Relaxed structures: In0.75Al0.1875Ga0.0625As/GaSb on In0.875Al0.125As(001)

Each layer is strained to the substrate's lattice, and an alloy is one quasirandom cell.

Bulk GaSb, strained in its (001) plane (GaSb), relaxed in r2SCAN+rVV10:
{"group": "I-4m2", "cell": {"a": 4.267, "c": 6.174}, "sites": [["Ga", "2a", 0, 0, 0], ["Sb", "2d", 0, 0.5, 0.75]]}

A superlattice of the two layers (4 Al, 24 As, 25 Ga, 19 In and 24 Sb atoms), relaxed in r2SCAN:
96
Lattice="8.5334 0 0 0 8.5334 0 0 0 36.2794" pbc="T T T"
In 0.004 0.006 0.739
Al 4.261 0.006 0.722
In 0.006 4.261 0.743
In 4.262 4.261 0.677
As 6.282 0.006 2.14
As 2.25 0.015 2.16
As 2.162 4.251 2.241
As 6.372 4.262 2.221
In 6.335 2.117 3.725
In 2.201 6.416 3.715
In 6.331 6.417 3.709
In 2.203 2.117 3.771
As 8.53 6.411 5.13
As 8.514 2.125 5.18
As 4.269 6.404 5.346
As 4.294 2.131 5.394
Ga 4.283 4.289 6.694
In 8.504 4.29 6.674
Al 4.285 8.514 6.687
In 8.504 8.513 6.674
As 2.231 8.531 8.03
As 2.235 4.268 8.064
As 6.292 8.431 8.125
As 6.285 4.367 8.156
In 2.2 2.115 9.571
In 6.339 2.117 9.568
In 2.192 6.417 9.574
Al 6.338 6.419 9.568
As 8.43 6.399 10.9
As 0.001 2.136 10.997
As 4.372 6.5 11.081
As 4.271 2.036 11.18
In 4.288 4.293 12.547
In 8.51 4.294 12.485
Al 4.288 8.51 12.537
In 8.512 8.508 12.482
As 2.222 8.506 13.907
As 2.115 4.288 14.009
As 6.311 8.527 13.955
As 6.418 4.27 14.059
In 2.147 2.104 15.474
In 6.39 2.104 15.529
In 2.146 6.426 15.522
In 6.39 6.427 15.539
As 0.016 2.111 17.037
As 4.253 2.127 17.063
As 0.006 6.422 17.057
As 4.262 6.405 17.083
Ga 0.006 0.005 18.388
Ga 4.261 0.004 18.398
Ga 0.006 4.263 18.353
Ga 4.262 4.262 18.384
Sb 2.131 0.002 19.933
Sb 6.403 0.004 19.92
Sb 2.127 4.264 19.915
Sb 6.408 4.262 19.903
Ga 6.405 6.396 21.442
Ga 2.131 2.138 21.459
Ga 6.405 2.137 21.452
Ga 2.131 6.396 21.455
Sb -0.001 2.134 22.996
Sb 4.27 2.136 22.99
Sb 4.271 6.397 22.986
Sb 8.532 6.399 22.991
Ga 0 4.268 24.529
Ga 4.269 4.268 24.527
Ga 0 8.532 24.529
Ga 4.269 8.532 24.527
Sb 2.133 -0.001 26.067
Sb 6.403 0 26.069
Sb 2.135 4.267 26.062
Sb 6.401 4.267 26.064
Ga 2.133 2.137 27.603
Ga 6.403 2.137 27.604
Ga 2.133 6.396 27.603
Ga 6.403 6.396 27.604
Sb 0.001 2.144 29.147
Sb 4.268 2.136 29.137
Sb 0.001 6.389 29.146
Sb 4.268 6.397 29.136
Ga 0 -0.001 30.666
Ga 0 4.267 30.71
Ga 4.268 4.267 30.679
Ga 4.268 8.532 30.668
Sb 2.151 4.268 32.236
Sb 6.383 4.269 32.239
Sb 2.133 8.532 32.196
Sb 6.402 8.531 32.199
Ga 2.151 2.115 33.752
Ga 6.383 2.115 33.756
Ga 2.151 6.418 33.758
Ga 6.383 6.417 33.765
Sb 4.265 2.038 35.309
Sb 0.002 2.134 35.25
Sb 0.004 6.4 35.262
Sb 4.263 6.495 35.321
